Relaxed point defects in Ga3AlP4 (P-43m)

Each is one defect in a periodic cell, named by the atoms that it adds and removes. Nearby atoms may have rearranged, and its site needn't be the most stable one. Unless it was free, the lattice is the bulk crystal's, which may come from another functional.

One interstitial Al atom (Al17Ga48P64, charge +3), relaxed in r2SCAN+rVV10:
129
Lattice="10.8923 10.8923 0 10.8923 0 -10.8923 0 10.8923 -10.8923" pbc="T T T"
P 12.243 12.256 -20.42
P 14.986 15.006 -20.389
P 17.696 17.706 -20.414
P 20.384 20.409 -20.394
Ga 16.346 13.627 -19.05
Ga 19.057 16.343 -19.061
Ga 21.765 19.06 -19.049
Ga 13.605 10.902 -18.896
P 12.224 9.511 -17.665
P 9.516 12.241 -17.681
P 14.994 12.284 -17.665
P 12.257 14.992 -17.683
P 17.696 14.987 -17.695
P 14.979 17.701 -17.696
P 20.415 17.701 -17.694
P 17.691 20.423 -17.695
Al 10.887 5.453 -16.332
Ga 8.165 8.176 -16.339
Ga 13.621 8.17 -16.311
Al 10.885 10.903 -16.304
Al 16.336 10.893 -16.305
Ga 13.599 13.625 -16.309
Ga 19.055 13.618 -16.34
Al 16.332 16.341 -16.333
P 12.245 6.815 -14.973
P 9.527 9.527 -14.973
P 14.971 9.535 -14.964
P 6.812 12.238 -14.975
P 12.251 12.258 -14.963
P 17.696 12.267 -14.972
P 9.527 14.977 -14.966
P 14.975 14.979 -14.973
P 20.409 14.986 -14.98
P 12.269 17.705 -14.971
P 17.7 17.702 -14.98
P 14.99 20.399 -14.995
Ga 8.163 5.453 -13.612
Ga 13.618 5.479 -13.614
Ga 5.456 8.164 -13.621
Ga 10.893 8.179 -13.607
Ga 16.333 8.173 -13.609
Ga 8.192 10.899 -13.611
Ga 13.611 10.896 -13.601
Ga 19.029 10.895 -13.61
Ga 10.891 13.619 -13.607
Ga 16.328 13.614 -13.608
Ga 21.76 13.633 -13.622
Ga 13.604 16.316 -13.613
P 12.218 4.122 -12.277
P 9.53 6.809 -12.257
P 6.828 9.514 -12.269
P 20.387 12.285 -12.269
P 17.692 14.984 -12.258
P 14.999 17.676 -12.275
P 14.974 6.817 -12.245
P 12.248 9.537 -12.247
P 17.683 9.539 -12.246
P 4.089 12.253 -12.239
P 9.537 12.254 -12.248
P 14.974 12.256 -12.249
P 6.809 14.99 -12.228
P 12.249 14.978 -12.244
P 9.518 17.695 -12.229
P 12.236 20.435 -12.243
Ga 13.603 2.888 -10.892
Al 10.883 5.477 -10.876
Al 16.334 5.472 -10.885
Ga 8.192 8.171 -10.889
Ga 13.611 8.181 -10.891
Ga 19.032 8.173 -10.895
Al 2.716 10.896 -10.89
Al 5.587 10.894 -10.881
Al 10.897 10.895 -10.882
Al 16.324 10.898 -10.881
Al 21.63 10.902 -10.881
Ga 8.191 13.622 -10.896
Ga 13.612 13.611 -10.891
Ga 19.026 13.627 -10.884
Al 10.886 16.321 -10.886
Al 16.338 16.318 -10.88
Ga 13.609 18.908 -10.894
P 9.509 4.101 -9.542
P 6.813 6.808 -9.547
P 12.25 6.822 -9.526
P 4.083 9.538 -9.524
P 9.532 9.531 -9.526
P 14.97 9.533 -9.526
P 6.835 12.279 -9.504
P 12.254 12.257 -9.527
P 17.687 12.263 -9.522
P 9.526 14.98 -9.521
P 14.972 14.974 -9.529
P 12.231 17.68 -9.497
Ga 5.437 2.729 -8.162
Ga 13.597 5.478 -8.156
Ga 10.89 8.175 -8.162
Ga 16.33 8.176 -8.17
Ga 8.191 10.891 -8.161
Ga 13.612 10.895 -8.172
Ga 19.028 10.905 -8.156
Ga 10.892 13.613 -8.172
Ga 13.62 16.316 -8.159
Ga 10.782 2.826 -8.067
Ga 8.158 5.457 -8.145
Ga 5.534 8.088 -8.078
P 6.797 4.09 -6.8
P 4.067 6.805 -6.797
P 9.53 6.813 -6.8
P 12.247 9.54 -6.807
P 6.81 9.556 -6.793
P 9.529 12.263 -6.803
P 14.975 12.252 -6.807
P 12.238 14.984 -6.805
Ga 13.603 8.169 -5.472
Al 10.883 10.894 -5.46
Al 16.336 10.897 -5.459
Ga 13.618 13.628 -5.475
Ga 8.159 2.742 -5.436
Al 5.45 5.45 -5.434
Al 10.875 5.457 -5.427
Ga 8.164 8.161 -5.441
P 4.06 4.092 -4.082
P 6.803 6.813 -4.076
P 9.512 9.556 -4.085
P 12.226 12.293 -4.109
Ga 13.606 10.902 -2.878
Ga 5.533 2.814 -2.803
Ga 10.791 8.089 -2.803
Ga 8.164 5.449 -2.727

P in place of one Al atom (Al15Ga48P65, charge +2), relaxed in r2SCAN+rVV10:
128
Lattice="10.8923 10.8923 0 10.8923 0 -10.8923 0 10.8923 -10.8923" pbc="T T T"
P 12.189 12.19 -20.486
P 20.486 20.488 -20.486
P 14.958 14.958 -20.426
P 17.719 17.719 -20.426
P 12.253 9.531 -17.679
P 9.53 12.254 -17.679
P 14.961 12.253 -17.717
P 12.25 14.962 -17.717
P 17.696 14.981 -17.701
P 14.977 17.699 -17.703
P 20.424 17.716 -17.717
P 17.714 20.427 -17.716
Al 10.896 5.449 -16.334
Ga 8.173 8.174 -16.341
Al 10.892 10.892 -16.314
Al 16.336 10.888 -16.334
Ga 13.61 13.612 -16.341
Al 16.336 16.34 -16.336
P 12.254 6.808 -14.977
P 9.527 9.528 -14.971
P 14.976 9.53 -14.977
P 6.807 12.255 -14.977
P 12.257 12.257 -14.971
P 17.714 12.258 -14.964
P 9.53 14.977 -14.977
P 14.974 14.975 -14.979
P 20.419 14.962 -14.963
P 12.255 17.716 -14.962
P 17.702 17.703 -14.979
P 14.961 20.421 -14.963
Ga 8.172 5.45 -13.613
Ga 5.45 8.174 -13.613
Ga 10.897 8.171 -13.614
Ga 8.17 10.898 -13.615
Ga 13.613 10.887 -13.615
Ga 10.887 13.615 -13.615
Ga 16.334 13.612 -13.613
Ga 13.61 16.335 -13.613
P 12.248 4.106 -12.254
P 9.53 6.812 -12.256
P 14.979 6.804 -12.252
P 6.811 9.531 -12.255
P 12.25 9.534 -12.251
P 17.677 9.535 -12.254
P 4.105 12.25 -12.254
P 9.533 12.252 -12.252
P 14.972 12.254 -12.256
P 6.803 14.982 -12.251
P 12.253 14.974 -12.254
P 17.71 14.966 -12.256
P 9.534 17.68 -12.254
P 14.965 17.712 -12.257
P 20.483 12.192 -12.19
P 12.19 20.487 -12.189
Al 5.445 5.447 -10.88
Al 16.337 5.447 -10.891
Al 10.889 5.467 -10.887
Ga 8.169 8.17 -10.89
Ga 13.614 8.17 -10.9
Al 5.465 10.891 -10.887
Al 10.891 10.893 -10.887
Al 16.317 10.895 -10.887
Ga 8.169 13.616 -10.9
Ga 13.615 13.616 -10.89
Al 10.894 16.319 -10.887
Ga 8.155 2.736 -10.839
Ga 2.734 8.158 -10.84
P 9.524 4.104 -9.528
P 6.807 6.808 -9.53
P 12.256 6.814 -9.529
P 4.102 9.525 -9.528
P 9.529 9.529 -9.53
P 14.97 9.528 -9.529
P 6.814 12.257 -9.529
P 12.255 12.256 -9.53
P 17.679 12.26 -9.528
P 9.528 14.97 -9.529
P 14.975 14.978 -9.53
P 12.259 17.683 -9.528
Ga 8.159 0.06 -8.161
Ga 5.433 2.736 -8.155
Ga 10.832 2.732 -8.161
Ga 2.733 5.436 -8.155
Ga 13.611 5.446 -8.174
Ga 8.156 5.458 -8.155
Ga 0.056 8.163 -8.162
Ga 5.457 8.158 -8.156
Ga 10.888 8.169 -8.169
Ga 16.338 8.173 -8.174
Ga 2.73 10.835 -8.161
Ga 8.168 10.887 -8.169
Ga 13.615 10.897 -8.169
Ga 5.447 13.613 -8.175
Ga 10.897 13.616 -8.169
Ga 8.172 16.337 -8.174
P 6.803 4.088 -6.803
P 4.088 6.804 -6.804
P 9.533 6.805 -6.805
P 6.803 9.535 -6.803
P 12.252 9.532 -6.812
P 9.53 12.254 -6.813
P 14.979 12.252 -6.804
P 12.249 14.981 -6.804
Ga 2.733 2.735 -5.458
Ga 8.157 8.158 -5.459
Ga 13.611 8.173 -5.452
Al 10.891 10.893 -5.462
Ga 8.171 13.613 -5.454
Al 5.446 0.006 -5.443
Ga 8.158 2.735 -5.437
Al 5.445 5.446 -5.44
Al 10.886 5.445 -5.443
Ga 2.734 8.158 -5.438
P 4.085 4.084 -4.084
P 6.808 6.807 -4.084
P 9.527 9.529 -4.103
P 12.254 12.257 -4.103
Ga 2.732 0.056 -2.734
Ga 0.053 2.733 -2.733
Ga 5.456 2.734 -2.731
Ga 8.159 5.437 -2.731
Ga 2.733 5.455 -2.732
Ga 5.436 8.158 -2.732
Ga 10.836 8.161 -2.733
Ga 8.158 10.837 -2.733
Ga 2.728 2.73 -0.062
Ga 8.162 8.164 -0.062
P 10.89 10.894 -0.004

P in place of one Ga atom (Al16Ga47P65, charge +2), relaxed in r2SCAN+rVV10:
128
Lattice="10.8923 10.8923 0 10.8923 0 -10.8923 0 10.8923 -10.8923" pbc="T T T"
P 12.2 12.322 -20.352
P 14.992 14.974 -20.423
P 17.7 17.705 -20.422
P 20.426 20.405 -20.425
Ga 13.63 10.874 -19.002
P 9.591 12.322 -17.766
P 12.192 14.91 -17.765
P 12.25 9.517 -17.693
P 14.998 12.248 -17.696
P 17.7 14.981 -17.697
P 14.962 17.684 -17.702
P 20.424 17.694 -17.698
P 17.714 20.442 -17.7
Al 10.937 10.89 -16.329
Ga 13.626 13.556 -16.327
Al 16.338 16.338 -16.34
Ga 19.065 19.061 -16.347
P 12.255 6.81 -14.975
P 9.528 9.546 -14.992
P 14.976 9.526 -14.972
P 6.826 12.256 -14.993
P 12.254 12.252 -14.956
P 17.701 12.256 -14.973
P 9.53 14.98 -14.956
P 14.96 14.977 -14.993
P 20.419 14.977 -14.982
P 12.255 17.685 -14.992
P 17.702 17.703 -14.978
P 14.974 20.422 -14.98
Ga 10.9 8.17 -13.615
Ga 16.338 8.169 -13.612
Ga 8.173 10.897 -13.614
Ga 13.624 10.881 -13.604
Ga 10.892 13.616 -13.597
Ga 16.338 13.608 -13.615
Ga 13.611 16.335 -13.614
Ga 19.065 16.336 -13.619
Ga 16.337 19.063 -13.618
P 12.245 4.091 -12.27
P 14.979 6.807 -12.253
P 6.806 9.534 -12.255
P 12.249 9.534 -12.251
P 17.697 9.531 -12.253
P 20.43 12.25 -12.27
P 14.98 12.252 -12.255
P 6.803 14.979 -12.253
P 9.534 17.7 -12.252
P 14.977 17.699 -12.256
P 9.53 6.794 -12.24
P 4.073 12.251 -12.242
P 9.531 12.251 -12.249
P 12.252 14.982 -12.249
P 17.709 14.983 -12.24
P 12.252 20.439 -12.238
Ga 13.626 2.781 -10.913
Al 5.44 5.444 -10.885
Al 10.934 5.453 -10.892
Ga 8.173 8.175 -10.893
Ga 13.623 8.178 -10.904
Al 5.449 10.898 -10.887
Al 10.896 10.897 -10.885
Al 16.329 10.882 -10.898
Al 21.742 10.89 -10.89
Ga 8.168 13.62 -10.895
Ga 13.615 13.612 -10.896
Ga 19.05 13.559 -10.913
Al 10.887 16.337 -10.886
Ga 13.61 19.058 -10.894
P 9.586 4.018 -9.462
P 6.823 6.797 -9.535
P 12.249 6.829 -9.533
P 4.07 9.543 -9.535
P 9.527 9.535 -9.531
P 14.976 9.528 -9.53
P 6.813 12.254 -9.531
P 12.259 12.257 -9.529
P 17.682 12.258 -9.533
P 9.527 14.974 -9.529
P 14.969 14.977 -9.531
P 12.256 17.698 -9.531
P 10.892 2.724 -8.172
Ga 2.723 5.448 -8.164
Ga 13.623 5.46 -8.228
Ga 5.447 8.17 -8.16
Ga 10.89 8.189 -8.167
Ga 16.338 8.171 -8.174
Ga 8.168 10.892 -8.164
Ga 13.616 10.892 -8.172
Ga 19.051 10.881 -8.229
Ga 5.464 13.614 -8.167
Ga 10.893 13.615 -8.169
Ga 16.32 13.618 -8.168
Ga 8.168 16.339 -8.173
Ga 10.893 19.044 -8.167
Ga 8.155 5.465 -8.11
P 6.784 4.093 -6.805
P 4.087 6.81 -6.806
P 9.533 6.825 -6.802
P 6.804 9.531 -6.805
P 12.252 9.537 -6.804
P 9.531 12.253 -6.808
P 14.975 12.253 -6.806
P 12.254 14.978 -6.808
Ga 13.611 8.17 -5.454
Al 5.445 0.005 -5.447
Ga 2.723 2.728 -5.448
Ga 8.157 2.786 -5.436
Al 0.005 5.445 -5.444
Al 5.435 5.46 -5.428
Al 10.845 5.45 -5.437
Ga 2.732 8.162 -5.437
Ga 8.159 8.179 -5.437
Al 5.456 10.88 -5.427
Al 10.886 10.894 -5.443
Ga 8.168 13.611 -5.45
P 4.083 4.084 -4.081
P 6.809 6.812 -4.08
P 9.529 9.529 -4.082
P 12.256 12.254 -4.089
Ga 5.447 2.731 -2.724
Ga 2.731 5.456 -2.729
Ga 8.159 5.458 -2.711
Ga 10.885 8.17 -2.723
Ga 8.161 10.883 -2.729
Ga 13.611 10.894 -2.726
Ga 10.892 13.616 -2.743
Al 5.455 5.457 -0.004
Ga 8.161 8.162 -0.011

Ga in place of one P atom (Al16Ga49P63, charge -2), relaxed in r2SCAN+rVV10:
128
Lattice="10.8923 10.8923 0 10.8923 0 -10.8923 0 10.8923 -10.8923" pbc="T T T"
Ga 13.602 13.603 -21.759
Al 16.341 16.344 -21.772
Ga 19.05 19.052 -21.777
Ga 12.236 12.235 -20.469
P 15 15.004 -20.427
P 17.697 17.7 -20.419
P 20.391 20.392 -20.431
Ga 10.895 8.19 -19.054
Ga 8.188 10.896 -19.053
Ga 13.58 10.934 -19.082
Ga 10.935 13.58 -19.083
Ga 16.32 13.622 -19.055
Ga 13.62 16.326 -19.054
Ga 19.06 16.341 -19.057
P 12.266 9.523 -17.68
P 14.997 12.248 -17.679
P 9.521 12.269 -17.682
P 12.246 15 -17.681
P 17.701 14.983 -17.694
P 14.983 17.705 -17.693
P 20.427 17.696 -17.698
P 17.696 20.426 -17.696
Ga 13.62 13.623 -16.356
Al 10.89 5.447 -16.329
Ga 8.172 8.17 -16.339
Ga 13.6 8.169 -16.343
Al 5.444 10.89 -16.33
Al 10.889 10.892 -16.349
Al 16.337 10.905 -16.335
Ga 8.167 13.6 -16.342
Ga 19.061 13.618 -16.337
Al 10.905 16.34 -16.334
Al 16.342 16.342 -16.329
P 12.255 6.811 -14.979
P 9.529 9.531 -14.97
P 14.977 9.527 -14.981
P 6.808 12.254 -14.979
P 12.256 12.257 -14.981
P 17.695 12.257 -14.981
P 9.527 14.977 -14.982
P 14.978 14.98 -14.969
P 20.425 14.972 -14.972
P 12.259 17.698 -14.981
P 17.704 17.705 -14.969
P 14.971 20.426 -14.97
Ga 10.901 2.727 -13.589
Ga 8.173 5.445 -13.609
Ga 13.6 5.451 -13.622
Ga 5.444 8.173 -13.608
Ga 10.89 8.166 -13.614
Ga 16.334 8.172 -13.614
Ga 2.724 10.905 -13.59
Ga 8.165 10.893 -13.613
Ga 13.615 10.892 -13.623
Ga 19.053 10.911 -13.623
Ga 5.451 13.601 -13.621
Ga 10.892 13.617 -13.623
Ga 16.342 13.619 -13.613
Ga 13.617 16.342 -13.611
Ga 10.908 19.054 -13.625
P 12.275 4.108 -12.265
P 14.979 6.804 -12.258
P 12.253 9.535 -12.252
P 17.699 9.532 -12.258
P 14.979 12.248 -12.252
P 20.404 12.239 -12.273
P 4.106 12.276 -12.265
P 9.534 12.256 -12.251
P 6.803 14.985 -12.26
P 9.529 17.701 -12.259
P 12.238 20.405 -12.274
P 9.537 6.804 -12.245
P 6.803 9.539 -12.245
P 12.246 14.979 -12.249
P 17.7 14.977 -12.246
P 14.974 17.702 -12.245
Ga 8.195 2.727 -10.886
Al 5.448 5.45 -10.888
Al 10.896 5.423 -10.882
Ga 2.723 8.196 -10.884
Ga 8.166 8.168 -10.894
Ga 13.616 8.163 -10.896
Al 5.424 10.898 -10.882
Al 10.891 10.892 -10.888
Al 16.348 10.893 -10.888
Ga 8.16 13.619 -10.898
Ga 13.618 13.617 -10.897
Al 10.889 16.348 -10.889
P 9.526 4.093 -9.504
P 6.808 6.81 -9.528
P 12.258 6.807 -9.528
P 4.092 9.527 -9.506
P 9.531 9.531 -9.527
P 14.976 9.532 -9.534
P 6.806 12.261 -9.528
P 12.255 12.257 -9.53
P 17.707 12.255 -9.529
P 9.529 14.976 -9.532
P 14.974 14.976 -9.527
P 12.251 17.706 -9.529
Ga 5.454 2.724 -8.169
Ga 8.168 5.446 -8.189
Ga 2.723 5.456 -8.168
Ga 5.444 8.171 -8.188
Ga 10.892 8.162 -8.168
Ga 16.339 8.172 -8.165
Ga 8.159 10.892 -8.167
Ga 13.618 10.892 -8.167
Ga 10.89 13.618 -8.166
P 6.808 4.09 -6.805
P 4.09 6.809 -6.806
P 9.531 6.801 -6.807
P 6.801 9.53 -6.804
P 12.247 9.538 -6.807
P 9.533 12.25 -6.806
P 14.978 12.255 -6.806
P 12.252 14.98 -6.806
Ga 8.171 8.169 -5.454
Ga 2.723 2.726 -5.441
Al 5.446 5.447 -5.446
Ga 13.616 8.174 -5.446
Al 10.889 10.892 -5.432
P 4.089 4.088 -4.085
P 6.807 6.812 -4.085
P 9.524 9.526 -4.082
P 12.253 12.257 -4.08
Ga 8.171 5.446 -2.726
Al 10.868 10.867 -0.009
